Relaxed point defects in Zn2TeSe (R3m)

Each is one defect in a periodic cell, named by the atoms that it adds and removes. Nearby atoms may have rearranged, and its site needn't be the most stable one. Unless it was free, the lattice is the bulk crystal's, which may come from another functional.

Cl in place of one Se atom (ClSe11Te12Zn24, charge -1), loosely relaxed in r2SCAN:
48
Lattice="-8.3426 2.4083 -6.8054 -2.0857 -8.4291 -6.8054 -10.4283 1.2042 6.8054" pbc="T T T"
Zn -8.232 -6.152 -10.138
Zn -9.364 -4.104 -10.121
Te -4.237 -7.179 -7.822
Te -14.613 -3.609 -7.802
Te -6.312 -3.624 -7.807
Te -8.351 -0.071 -7.836
Te -10.452 -3.621 -7.74
Zn -16.69 -4.839 -6.846
Zn -12.542 -4.835 -6.823
Zn -10.472 -1.209 -6.813
Zn -8.4 -4.837 -6.713
Zn -4.247 -4.792 -6.735
Zn -6.291 -1.251 -6.736
Cl -8.912 2.072 -4.68
Se -12.468 -4.858 -4.364
Se -16.448 -4.74 -4.433
Se -10.461 -1.307 -4.364
Se -14.511 -1.151 -4.372
Se -18.584 -1.05 -4.434
Se -12.609 2.44 -4.352
Se -4.13 -4.852 -4.341
Se -8.34 -4.805 -4.28
Se -6.284 -1.11 -4.34
Zn -14.535 -6.074 -3.661
Zn -4.336 -2.482 -3.735
Zn -8.236 -2.381 -3.651
Zn -16.563 -2.341 -3.68
Zn -10.398 -6.002 -3.568
Zn -6.189 -5.924 -3.647
Zn -12.515 -2.473 -3.614
Zn -10.741 1.022 -3.64
Zn -14.646 1.236 -3.608
Te -12.564 -2.429 -0.978
Te -8.346 -2.425 -0.997
Te -4.176 -2.406 -1.033
Te -14.643 1.177 -0.973
Te -10.439 1.197 -1.017
Te -10.488 -6.054 -0.902
Te -6.271 1.191 -0.906
Zn -0.146 -0.076 -0.18
Zn -10.453 -3.604 -0.044
Zn -6.247 -3.607 -0.015
Zn -12.53 -0.006 -0.022
Zn -8.369 -0.024 -0.011
Zn -4.184 -0.037 0.008
Se -12.567 -0.026 2.423
Se -8.354 0.053 2.446
Zn -10.447 -1.132 3.136

Cl in place of one Se atom (ClSe11Te12Zn24, atomic moments summing to 0.6 μB), relaxed in r2SCAN:
48
Lattice="-8.3426 2.4083 -6.8054 -2.0857 -8.4291 -6.8054 -10.4283 1.2042 6.8054" pbc="T T T"
Zn -9.357 -4.37 -10.154
Te -4.24 -7.144 -7.795
Te -10.438 -3.657 -7.837
Te -14.605 -3.581 -7.793
Te -6.285 -3.575 -7.767
Te -8.362 -0.038 -7.821
Zn -10.476 -1.226 -6.896
Zn -16.669 -4.815 -6.833
Zn -12.54 -4.835 -6.849
Zn -6.265 -1.169 -6.771
Zn -8.375 -4.76 -6.715
Zn -4.222 -4.749 -6.707
Cl -8.753 2.213 -4.573
Se -16.54 -4.759 -4.387
Se -12.491 -4.828 -4.386
Se -10.469 -1.253 -4.42
Se -18.64 -1.198 -4.389
Se -14.536 -1.149 -4.363
Se -12.598 2.488 -4.361
Se -4.173 -4.772 -4.315
Se -8.367 -4.749 -4.289
Se -6.287 -1.014 -4.328
Zn -4.286 -2.419 -3.683
Zn -14.542 -6.055 -3.636
Zn -10.433 -6.005 -3.599
Zn -6.224 -5.879 -3.646
Zn -12.522 -2.442 -3.618
Zn -16.568 -2.344 -3.626
Zn -8.328 -2.313 -3.619
Zn -10.74 1.069 -3.637
Zn -14.64 1.252 -3.628
Zn -6.086 1.424 -3.502
Te -12.54 -2.419 -0.974
Te -8.354 -2.405 -0.983
Te -4.193 -2.376 -1.013
Te -14.609 1.209 -0.981
Te -10.448 1.193 -1.024
Te -10.46 -6.042 -0.931
Te -6.288 1.242 -0.895
Zn -10.446 -3.612 -0.024
Zn -6.254 -3.591 -0.007
Zn -12.525 -0.01 -0.012
Zn -8.382 -0.014 -0.008
Zn -4.186 -0.003 -0.001
Se -12.551 -0.012 2.437
Se -8.375 0.028 2.443
Zn -10.463 -1.2 3.151
Zn -10.546 1.181 6.608

Cl in place of one Se atom (ClSe23Te24Zn48, charge +1), relaxed in r2SCAN:
96
Lattice="12.514 7.2249 0 12.514 -7.2249 0 -4.1713 4.8166 -13.6108" pbc="T T T"
Zn 14.596 1.205 -13.608
Zn 8.342 4.821 -13.608
Cl 8.12 -2.274 -11.219
Se 2.092 1.203 -11.156
Se 6.223 1.238 -11.167
Se 10.424 1.194 -11.158
Se 14.598 1.197 -11.157
Se 0.07 4.823 -11.173
Se 4.185 4.833 -11.162
Se 8.345 4.818 -11.156
Se 12.516 4.783 -11.16
Se 16.641 4.83 -11.173
Se 6.265 8.433 -11.158
Se 10.47 8.352 -11.172
Zn 4.161 0.008 -10.393
Zn 12.519 0.015 -10.385
Zn 8.297 0.171 -10.384
Zn 2.149 3.605 -10.399
Zn 6.254 3.642 -10.401
Zn 10.426 3.613 -10.399
Zn 14.585 3.592 -10.397
Zn 18.58 3.552 -10.375
Zn 4.165 7.227 -10.4
Zn 8.339 7.207 -10.385
Zn 12.572 7.16 -10.398
Zn -1.594 3.323 -10.255
Te 4.165 0 -7.762
Te 8.34 -0.022 -7.782
Te 12.524 0.012 -7.762
Te 16.689 -0.001 -7.768
Te 2.087 3.611 -7.762
Te 6.258 3.603 -7.767
Te 10.426 3.601 -7.767
Te 14.604 3.614 -7.764
Te 18.787 3.622 -7.777
Te 8.343 7.204 -7.763
Te 12.515 7.218 -7.762
Te 10.423 -3.612 -7.746
Zn 6.245 -1.195 -6.79
Zn 10.45 -1.179 -6.799
Zn 14.609 -1.205 -6.794
Zn 0.018 2.395 -6.779
Zn 4.172 2.409 -6.79
Zn 8.343 2.402 -6.803
Zn 12.52 2.424 -6.788
Zn 16.688 2.405 -6.803
Zn 20.847 2.372 -6.801
Zn 6.249 6.007 -6.795
Zn 10.436 6.005 -6.793
Zn 14.6 6.017 -6.788
Se 6.255 -1.202 -4.35
Se 10.427 -1.204 -4.357
Se 18.771 -1.207 -4.35
Se 8.341 2.403 -4.358
Se 16.689 2.408 -4.359
Se 20.856 2.412 -4.359
Se 12.52 -4.821 -4.337
Se 14.601 -1.205 -4.35
Se 4.164 2.404 -4.341
Se 12.515 2.417 -4.339
Se 10.432 6.019 -4.345
Se 14.597 6.02 -4.338
Zn 8.341 -2.404 -3.618
Zn 12.517 -2.406 -3.621
Zn 16.686 -2.41 -3.613
Zn 2.088 1.198 -3.595
Zn 6.256 1.208 -3.615
Zn 10.429 1.208 -3.617
Zn 14.603 1.204 -3.622
Zn 18.771 1.201 -3.621
Zn 22.941 1.204 -3.631
Zn 8.343 4.813 -3.625
Zn 12.515 4.821 -3.596
Zn 16.686 4.814 -3.625
Te 8.334 -2.4 -0.977
Te 12.512 -2.403 -0.973
Te 16.683 -2.406 -0.968
Te 6.255 1.206 -0.969
Te 10.426 1.201 -0.971
Te 14.597 1.198 -0.974
Te 18.759 1.208 -0.976
Te 22.893 1.23 -0.977
Te 8.337 4.806 -0.974
Te 16.692 4.808 -0.979
Te 2.083 1.207 -0.929
Te 12.512 4.812 -0.929
Zn 12.468 7.247 -0.115
Zn 6.264 -3.614 0.001
Zn 10.426 -3.585 -0.009
Zn 14.599 -3.59 0
Zn 4.18 -0.021 -0.024
Zn 8.343 0.006 -0.001
Zn 16.683 -0.002 -0.001
Zn 20.827 -0.016 -0.015
Zn 10.412 3.6 -0.001
Zn 14.622 3.603 -0.023

Cl in place of one Se atom (ClSe11Te12Zn24, charge +1), relaxed in HSE06:
48
Lattice="-8.3426 2.4083 -6.8054 -2.0857 -8.4291 -6.8054 -10.4283 1.2042 6.8054" pbc="T T T"
Cl -10.661 -5.881 -11.212
Zn -10.483 -3.462 -10.391
Te -4.223 -7.19 -7.782
Te -14.617 -3.596 -7.774
Te -10.444 -3.621 -7.784
Te -6.27 -3.594 -7.773
Te -8.346 0.002 -7.735
Zn -16.69 -4.831 -6.828
Zn -12.542 -4.8 -6.804
Zn -8.346 -4.78 -6.8
Zn -10.45 -1.207 -6.817
Se -16.628 -4.8 -4.366
Se -12.502 -4.799 -4.354
Se -4.214 -4.805 -4.37
Se -6.251 -1.259 -4.362
Se -14.616 -1.203 -4.352
Se -10.439 -1.186 -4.363
Se -12.58 2.435 -4.362
Se -8.372 -4.804 -4.349
Se -18.792 -1.203 -4.346
Zn -14.548 -6.02 -3.625
Zn -10.448 -6.018 -3.597
Zn -6.3 -6.001 -3.601
Zn -16.701 -2.384 -3.597
Zn -12.533 -2.396 -3.611
Zn -8.385 -2.411 -3.584
Zn -4.147 -2.426 -3.613
Zn -14.653 1.197 -3.622
Zn -10.625 1.162 -3.581
Zn -5.802 0.942 -3.459
Te -12.514 -2.39 -0.97
Te -8.351 -2.409 -0.96
Te -4.18 -2.399 -0.972
Te -14.59 1.208 -0.982
Te -10.424 1.229 -0.977
Te -6.297 1.23 -0.951
Te -10.436 -6.011 -0.934
Zn -12.567 -7.196 -0.107
Zn -14.604 -3.577 -0.015
Zn -10.446 -3.595 0.006
Zn -6.263 -3.605 0.004
Zn -16.665 0.019 -0.014
Zn -12.509 0.01 -0.001
Zn -8.379 -0.021 0.002
Zn -4.206 0.002 -0.004
Se -12.508 0.004 2.455
Se -8.371 0.013 2.454
Zn -10.439 -1.195 3.213

Cl in place of one Se atom (ClSe11Te12Zn24, charge -1), relaxed in HSE06:
48
Lattice="-8.3426 2.4083 -6.8054 -2.0857 -8.4291 -6.8054 -10.4283 1.2042 6.8054" pbc="T T T"
Zn -8.233 -6.158 -10.158
Zn -9.399 -4.09 -10.152
Te -4.248 -7.181 -7.826
Te -14.61 -3.606 -7.808
Te -6.314 -3.636 -7.813
Te -8.352 -0.082 -7.826
Te -10.451 -3.619 -7.746
Zn -16.683 -4.833 -6.845
Zn -12.543 -4.834 -6.834
Zn -10.473 -1.211 -6.819
Zn -8.401 -4.843 -6.717
Zn -4.247 -4.796 -6.73
Zn -6.284 -1.264 -6.73
Cl -8.912 2.079 -4.655
Se -12.462 -4.857 -4.369
Se -16.429 -4.73 -4.427
Se -10.46 -1.308 -4.361
Se -14.505 -1.149 -4.373
Se -18.57 -1.036 -4.429
Se -12.619 2.441 -4.353
Se -4.111 -4.856 -4.332
Se -8.33 -4.801 -4.279
Se -6.274 -1.103 -4.33
Zn -14.528 -6.079 -3.655
Zn -6.182 -5.937 -3.658
Zn -4.337 -2.488 -3.727
Zn -8.243 -2.37 -3.658
Zn -16.558 -2.336 -3.678
Zn -10.395 -6.004 -3.563
Zn -12.516 -2.476 -3.612
Zn -10.749 1.021 -3.64
Zn -14.657 1.237 -3.611
Te -12.566 -2.433 -0.972
Te -8.346 -2.419 -1.002
Te -4.177 -2.405 -1.035
Te -14.644 1.174 -0.969
Te -10.453 1.188 -1.018
Te -10.493 -6.059 -0.895
Te -6.273 1.192 -0.92
Zn -0.152 -0.083 -0.167
Zn -10.448 -3.605 -0.042
Zn -6.242 -3.603 -0.022
Zn -12.53 -0.011 -0.011
Zn -8.37 -0.017 -0.025
Zn -4.194 -0.031 -0.003
Se -12.565 -0.03 2.439
Se -8.355 0.058 2.437
Zn -10.447 -1.125 3.153

Cl in place of one Se atom (ClSe11Te12Zn24, atomic moments summing to 0.5 μB), relaxed in HSE06:
48
Lattice="-8.3426 2.4083 -6.8054 -2.0857 -8.4291 -6.8054 -10.4283 1.2042 6.8054" pbc="T T T"
Zn -9.362 -4.366 -10.146
Te -4.251 -7.128 -7.808
Te -10.443 -3.663 -7.832
Te -14.604 -3.587 -7.795
Te -6.288 -3.589 -7.775
Te -8.356 -0.043 -7.805
Zn -12.545 -4.837 -6.85
Zn -10.477 -1.224 -6.902
Zn -16.664 -4.811 -6.828
Zn -6.257 -1.179 -6.778
Zn -8.375 -4.755 -6.716
Zn -4.224 -4.751 -6.701
Cl -8.75 2.216 -4.576
Se -12.494 -4.828 -4.387
Se -16.539 -4.741 -4.381
Se -18.646 -1.201 -4.398
Se -14.522 -1.154 -4.364
Se -10.469 -1.248 -4.426
Se -12.613 2.485 -4.36
Se -8.362 -4.755 -4.289
Se -4.157 -4.769 -4.306
Se -6.298 -1.019 -4.334
Zn -4.284 -2.412 -3.686
Zn -14.547 -6.055 -3.644
Zn -10.433 -6 -3.596
Zn -6.214 -5.879 -3.648
Zn -12.512 -2.447 -3.61
Zn -16.565 -2.331 -3.628
Zn -8.334 -2.317 -3.618
Zn -10.737 1.075 -3.64
Zn -14.652 1.247 -3.624
Zn -6.075 1.418 -3.497
Te -12.543 -2.427 -0.965
Te -8.351 -2.398 -0.976
Te -4.199 -2.375 -1.016
Te -14.606 1.218 -0.978
Te -10.454 1.188 -1.023
Te -10.461 -6.054 -0.929
Te -6.279 1.259 -0.891
Zn -10.447 -3.621 -0.034
Zn -6.252 -3.597 -0.009
Zn -12.529 -0.013 -0.013
Zn -8.375 -0.003 -0.013
Zn -4.185 0.001 -0.004
Se -12.541 -0.016 2.438
Se -8.382 0.032 2.44
Zn -10.462 -1.208 3.165
Zn -10.555 1.184 6.603

Br in place of one Te atom (BrSe12Te11Zn24, charge -1), relaxed in r2SCAN:
48
Lattice="-8.3426 2.4083 -6.8054 -2.0857 -8.4291 -6.8054 -10.4283 1.2042 6.8054" pbc="T T T"
Se -10.47 -6.044 -11.193
Zn -10.464 -3.74 -10.392
Te -14.673 -3.571 -7.837
Te -10.424 -3.526 -7.757
Te -3.99 -7.255 -7.712
Te -6.282 -3.624 -7.708
Te -8.284 0.188 -7.706
Zn -12.565 -4.744 -6.91
Zn -8.42 -4.844 -6.761
Zn -4.179 -4.848 -6.788
Zn -14.608 -1.197 -6.765
Zn -6.296 -1.192 -6.79
Zn -10.381 -1.102 -6.795
Br -18.627 -3.514 -6.74
Zn -16.539 -4.884 -6.627
Se -12.639 -4.72 -4.497
Se -8.505 -4.902 -4.318
Se -4.197 -4.826 -4.326
Se -14.624 -1.204 -4.312
Se -10.434 -1.18 -4.338
Se -6.286 -1.214 -4.329
Se -12.506 2.409 -4.34
Se -16.68 -4.849 -4.206
Se -18.808 -1.168 -4.207
Zn -6.35 -5.998 -3.698
Zn -8.379 -2.487 -3.7
Zn -12.517 -2.407 -3.656
Zn -4.179 -2.406 -3.625
Zn -14.605 1.223 -3.649
Zn -6.384 1.24 -3.585
Zn -10.363 1.251 -3.57
Zn -10.753 -6.199 -3.523
Zn -14.593 -5.977 -3.53
Zn -16.715 -2.416 -3.55
Zn -11.939 -6.883 -1.609
Te -8.349 -2.472 -1.034
Te -12.508 -2.421 -0.959
Te -4.184 -2.4 -0.959
Te -14.621 1.234 -0.958
Te -10.429 1.215 -0.938
Te -6.194 1.189 -0.949
Zn -8.316 -0.062 -0.103
Zn -12.521 0.01 0.038
Zn -4.072 0.014 0.006
Zn -10.416 -3.424 0.18
Se -8.327 -0.143 2.309
Se -12.509 0.007 2.491
Zn -10.388 -1.21 3.28

Br in place of one Te atom (BrSe12Te11Zn24, charge -1), loosely relaxed in HSE06:
48
Lattice="-8.3426 2.4083 -6.8054 -2.0857 -8.4291 -6.8054 -10.4283 1.2042 6.8054" pbc="T T T"
Se -10.467 -6.035 -11.223
Zn -10.475 -3.736 -10.398
Te -14.672 -3.564 -7.833
Te -10.419 -3.528 -7.758
Te -3.989 -7.28 -7.697
Te -6.28 -3.619 -7.699
Te -8.308 0.199 -7.695
Zn -12.557 -4.744 -6.917
Zn -4.173 -4.854 -6.797
Zn -8.414 -4.846 -6.761
Zn -14.598 -1.19 -6.762
Zn -6.302 -1.178 -6.797
Zn -10.381 -1.098 -6.796
Br -18.618 -3.51 -6.721
Zn -16.529 -4.885 -6.63
Se -12.643 -4.722 -4.504
Se -8.507 -4.904 -4.314
Se -4.208 -4.827 -4.335
Se -14.619 -1.208 -4.306
Se -10.434 -1.177 -4.34
Se -6.292 -1.217 -4.333
Se -12.502 2.405 -4.34
Se -16.688 -4.851 -4.21
Se -18.81 -1.176 -4.208
Zn -6.355 -6.003 -3.689
Zn -8.386 -2.49 -3.694
Zn -12.512 -2.413 -3.654
Zn -14.609 1.223 -3.655
Zn -4.182 -2.408 -3.626
Zn -6.393 1.237 -3.593
Zn -10.357 1.254 -3.58
Zn -10.753 -6.197 -3.53
Zn -14.597 -5.973 -3.518
Zn -16.715 -2.418 -3.548
Zn -11.938 -6.884 -1.591
Te -8.349 -2.474 -1.033
Te -12.512 -2.409 -0.965
Te -4.171 -2.394 -0.964
Te -14.61 1.22 -0.965
Te -6.193 1.188 -0.954
Te -10.426 1.213 -0.941
Zn -8.309 -0.055 -0.107
Zn -12.512 0.01 0.046
Zn -4.071 0.008 0.008
Zn -10.42 -3.418 0.178
Se -8.335 -0.143 2.305
Se -12.506 0.013 2.504
Zn -10.392 -1.213 3.291

Br in place of one Te atom (BrSe12Te11Zn24, atomic moments summing to 0.6 μB), relaxed in HSE06:
48
Lattice="-8.3426 2.4083 -6.8054 -2.0857 -8.4291 -6.8054 -10.4283 1.2042 6.8054" pbc="T T T"
Se -10.452 -6.025 -11.301
Zn -10.496 -3.762 -10.394
Te -4.1 -7.189 -7.753
Te -14.589 -3.572 -7.771
Te -8.288 0.061 -7.755
Te -6.273 -3.614 -7.697
Te -10.393 -3.545 -7.745
Zn -12.486 -4.769 -6.83
Zn -4.159 -4.79 -6.756
Zn -6.241 -1.192 -6.758
Zn -10.413 -1.127 -6.766
Zn -16.512 -4.87 -6.666
Zn -8.383 -4.83 -6.714
Zn -14.583 -1.184 -6.746
Se -12.622 -4.751 -4.381
Se -8.504 -4.903 -4.253
Se -16.763 -4.812 -4.276
Se -4.209 -4.831 -4.306
Se -18.816 -1.261 -4.278
Se -14.617 -1.206 -4.295
Se -10.429 -1.172 -4.317
Se -6.301 -1.214 -4.308
Se -12.5 2.409 -4.317
Zn -10.709 -6.173 -3.631
Zn -14.696 -5.989 -3.573
Zn -6.335 -6.02 -3.621
Zn -8.393 -2.464 -3.626
Zn -12.504 -2.375 -3.606
Zn -4.204 -2.414 -3.609
Zn -14.576 1.211 -3.61
Zn -6.427 1.236 -3.588
Zn -10.33 1.273 -3.596
Zn -16.706 -2.412 -3.545
Zn -12.217 -7.042 -1.493
Te -8.313 -2.406 -0.969
Te -4.168 -2.394 -0.953
Te -12.496 -2.397 -0.943
Te -14.594 1.229 -0.947
Te -10.404 1.227 -0.94
Te -6.192 1.218 -0.939
Br -10.139 -5.846 -0.612
Zn -12.487 0.028 0.042
Zn -8.297 0.013 -0.026
Zn -4.107 -0.008 0.04
Zn -10.396 -3.424 0.139
Se -8.349 -0.11 2.422
Se -12.525 0.002 2.495
Zn -10.456 -1.293 3.231

Al in place of one Zn atom (AlSe12Te12Zn23, charge +1), loosely relaxed in r2SCAN:
48
Lattice="-8.3426 2.4083 -6.8054 -2.0857 -8.4291 -6.8054 -10.4283 1.2042 6.8054" pbc="T T T"
Se -10.429 -6.018 -11.199
Zn -10.437 -3.564 -10.413
Te -4.165 -7.224 -7.761
Te -14.609 -3.61 -7.764
Te -10.419 -3.609 -7.776
Te -6.259 -3.613 -7.767
Te -8.34 0.003 -7.764
Zn -16.666 -4.844 -6.778
Zn -12.517 -4.809 -6.81
Zn -8.346 -4.82 -6.788
Zn -14.599 -1.205 -6.794
Zn -10.469 -1.213 -6.791
Se -12.516 -4.817 -4.352
Se -16.672 -4.814 -4.334
Se -8.359 -4.829 -4.336
Se -4.184 -4.814 -4.34
Se -18.765 -1.197 -4.328
Se -14.595 -1.202 -4.345
Se -10.43 -1.217 -4.349
Se -6.263 -1.214 -4.34
Se -12.52 2.412 -4.347
Zn -14.584 -6.033 -3.652
Zn -10.451 -6.036 -3.653
Zn -6.273 -6.025 -3.598
Zn -16.668 -2.399 -3.61
Zn -12.521 -2.412 -3.612
Zn -8.354 -2.427 -3.601
Zn -4.174 -2.406 -3.614
Zn -14.601 1.198 -3.616
Zn -10.481 1.171 -3.614
Zn -6.218 1.177 -3.62
Te -10.43 -6.021 -0.952
Te -12.511 -2.403 -0.968
Te -8.345 -2.421 -0.961
Te -4.173 -2.4 -0.972
Te -14.593 1.203 -0.969
Te -10.414 1.215 -0.977
Te -6.255 1.214 -0.98
Al -12.511 -7.222 0.002
Zn -14.593 -3.576 0.024
Zn -10.44 -3.584 0.032
Zn -16.65 -0.011 0.026
Zn -12.502 0.006 -0.005
Zn -8.341 -0.008 -0.013
Zn -4.201 -0.014 0.017
Se -8.342 -0.005 2.448
Se -12.516 0.002 2.452
Zn -10.431 -1.186 3.15

Al in place of one Zn atom (AlSe12Te12Zn23, charge -1), relaxed in r2SCAN:
48
Lattice="-8.3426 2.4083 -6.8054 -2.0857 -8.4291 -6.8054 -10.4283 1.2042 6.8054" pbc="T T T"
Se -10.901 -5.821 -11
Zn -10.513 -3.504 -10.369
Te -6.235 -3.697 -7.786
Te -14.534 -3.594 -7.816
Te -3.95 -7.386 -7.673
Te -10.391 -3.545 -7.727
Te -8.328 0.026 -7.727
Zn -4.155 -4.965 -6.868
Zn -8.351 -4.926 -6.883
Zn -16.604 -4.787 -6.802
Zn -12.479 -4.804 -6.793
Zn -6.279 -1.323 -6.786
Zn -14.592 -1.2 -6.799
Zn -10.45 -1.16 -6.722
Al -7.469 1.933 -6.067
Se -16.417 -4.754 -4.356
Se -8.374 -4.849 -4.395
Se -4.192 -4.778 -4.401
Se -12.451 -4.785 -4.339
Se -6.265 -1.426 -4.333
Se -18.769 -1.2 -4.294
Se -14.582 -1.171 -4.344
Se -10.44 -1.163 -4.285
Zn -6.054 1.111 -4.265
Zn -6.262 -6.006 -3.659
Zn -10.428 -6.043 -3.636
Zn -8.38 -2.472 -3.594
Zn -4.162 -2.458 -3.577
Zn -16.634 -2.41 -3.603
Zn -12.495 -2.39 -3.589
Zn -14.676 1.225 -3.601
Zn -10.707 1.263 -3.56
Zn -14.496 -5.973 -3.45
Te -6.255 1.198 -1.243
Te -10.406 -6.016 -0.937
Te -12.523 -2.4 -0.941
Te -8.356 -2.424 -0.948
Te -4.171 -2.375 -0.938
Te -14.641 1.207 -0.938
Te -10.475 1.204 -0.922
Zn -8.281 0.038 -0.099
Zn -4.176 0.128 -0.122
Zn -10.454 -3.598 0.056
Zn -12.56 -0.001 0.059
Se -8.386 0.004 2.401
Se -4.346 0.042 2.386
Se -12.534 0.016 2.503
Zn -10.453 -1.174 3.17

Al in place of one Zn atom (AlSe12Te12Zn23, atomic moments summing to 0.4 μB), relaxed in r2SCAN:
48
Lattice="-8.3426 2.4083 -6.8054 -2.0857 -8.4291 -6.8054 -10.4283 1.2042 6.8054" pbc="T T T"
Zn -10.395 -6.005 -13.531
Se -10.423 -6.018 -11.098
Zn -10.413 -3.61 -10.388
Te -14.564 -3.592 -7.791
Te -6.23 -3.596 -7.768
Te -4.139 -7.22 -7.744
Te -10.363 -3.605 -7.748
Te -8.321 0.021 -7.746
Zn -12.475 -4.804 -6.868
Zn -16.612 -4.827 -6.802
Zn -14.569 -1.198 -6.789
Zn -10.415 -1.196 -6.787
Zn -8.286 -4.791 -6.692
Se -12.573 -4.751 -4.39
Se -16.692 -4.806 -4.349
Se -8.355 -4.827 -4.296
Se -4.133 -4.812 -4.34
Se -18.76 -1.212 -4.348
Se -14.581 -1.197 -4.338
Se -10.378 -1.196 -4.339
Se -6.229 -1.186 -4.34
Se -12.473 2.441 -4.339
Zn -6.28 -5.932 -3.655
Zn -8.273 -2.481 -3.651
Zn -14.631 -6.022 -3.594
Zn -16.669 -2.4 -3.604
Zn -4.173 -2.415 -3.614
Zn -12.465 -2.327 -3.599
Zn -14.497 1.198 -3.599
Zn -10.424 1.201 -3.612
Zn -6.251 1.205 -3.591
Al -11.485 -6.637 -3.239
Te -12.496 -2.397 -0.966
Te -8.296 -2.395 -0.98
Te -4.144 -2.394 -0.957
Te -14.58 1.211 -0.965
Te -10.423 1.205 -0.96
Te -10.385 -5.997 -0.923
Te -6.217 1.248 -0.95
Zn -8.311 0.025 -0.062
Zn -14.586 -3.602 0.015
Zn -10.396 -3.543 0.002
Zn -16.669 0.006 0.016
Zn -12.51 0.001 0.021
Zn -4.155 0.006 0.018
Se -8.31 -0.094 2.416
Se -12.53 -0.005 2.462
Zn -10.45 -1.224 3.212

Al in place of one Zn atom (AlSe12Te12Zn23, charge +1), relaxed in HSE06:
48
Lattice="-8.3426 2.4083 -6.8054 -2.0857 -8.4291 -6.8054 -10.4283 1.2042 6.8054" pbc="T T T"
Se -10.424 -6.024 -11.2
Zn -10.438 -3.564 -10.421
Te -4.172 -7.206 -7.764
Te -14.61 -3.607 -7.762
Te -10.421 -3.606 -7.783
Te -6.265 -3.624 -7.765
Te -8.332 -0.004 -7.754
Zn -16.658 -4.843 -6.771
Zn -12.519 -4.811 -6.815
Zn -8.352 -4.82 -6.791
Zn -14.605 -1.204 -6.798
Zn -10.462 -1.21 -6.788
Se -12.516 -4.812 -4.356
Se -16.668 -4.813 -4.323
Se -8.356 -4.831 -4.338
Se -4.186 -4.812 -4.336
Se -18.766 -1.189 -4.326
Se -14.596 -1.207 -4.348
Se -10.431 -1.214 -4.346
Se -6.269 -1.217 -4.341
Se -12.531 2.413 -4.349
Zn -14.579 -6.038 -3.654
Zn -10.45 -6.034 -3.656
Zn -6.273 -6.025 -3.597
Zn -16.672 -2.397 -3.606
Zn -12.521 -2.409 -3.61
Zn -8.359 -2.428 -3.603
Zn -4.178 -2.406 -3.613
Zn -14.606 1.193 -3.616
Zn -10.487 1.174 -3.618
Zn -6.215 1.172 -3.614
Te -10.423 -6.019 -0.95
Te -12.507 -2.402 -0.965
Te -8.348 -2.419 -0.964
Te -4.178 -2.409 -0.971
Te -14.593 1.206 -0.97
Te -10.409 1.211 -0.983
Te -6.249 1.212 -0.975
Zn -14.59 -3.568 0.029
Zn -10.439 -3.579 0.033
Zn -16.646 -0.019 0.024
Zn -12.5 0.008 -0.011
Zn -8.337 -0.009 -0.013
Zn -4.197 -0.019 0.015
Al -0.004 -0.002 0
Se -12.514 -0.006 2.448
Se -8.338 -0.001 2.447
Zn -10.425 -1.18 3.158

Al in place of one Zn atom (AlSe12Te12Zn23, atomic moments summing to 0.6 μB), relaxed in HSE06:
48
Lattice="-8.3426 2.4083 -6.8054 -2.0857 -8.4291 -6.8054 -10.4283 1.2042 6.8054" pbc="T T T"
Al -10.423 -6.019 -13.586
Se -10.432 -6.023 -11.183
Zn -10.435 -3.567 -10.434
Te -4.161 -7.221 -7.761
Te -14.614 -3.608 -7.768
Te -10.421 -3.606 -7.782
Te -6.261 -3.617 -7.767
Te -8.335 0.005 -7.761
Zn -16.663 -4.843 -6.765
Zn -12.519 -4.807 -6.807
Zn -8.349 -4.818 -6.786
Zn -4.162 -4.778 -6.77
Zn -14.602 -1.202 -6.791
Zn -10.458 -1.21 -6.78
Zn -6.219 -1.218 -6.772
Se -12.513 -4.815 -4.352
Se -16.671 -4.814 -4.322
Se -8.353 -4.823 -4.335
Se -4.188 -4.816 -4.332
Se -18.762 -1.195 -4.324
Se -14.597 -1.202 -4.344
Se -10.436 -1.217 -4.34
Se -6.266 -1.219 -4.334
Se -12.529 2.41 -4.339
Zn -14.581 -6.034 -3.667
Zn -10.443 -6.032 -3.669
Zn -6.276 -6.025 -3.614
Zn -16.672 -2.401 -3.619
Zn -12.525 -2.414 -3.628
Zn -8.357 -2.424 -3.619
Zn -4.179 -2.412 -3.624
Zn -14.609 1.197 -3.629
Zn -10.482 1.173 -3.626
Zn -6.221 1.175 -3.628
Te -10.428 -6.021 -0.953
Te -12.511 -2.399 -0.971
Te -8.348 -2.421 -0.966
Te -4.173 -2.405 -0.971
Te -14.592 1.204 -0.971
Te -10.41 1.215 -0.977
Te -6.25 1.211 -0.976
Zn -10.441 -3.581 0.037
Zn -12.498 0.01 0.003
Zn -8.337 -0.009 -0.002
Zn -4.193 -0.017 0.026
Se -12.522 -0.005 2.457
Se -8.341 -0.002 2.452
Zn -10.429 -1.184 3.137
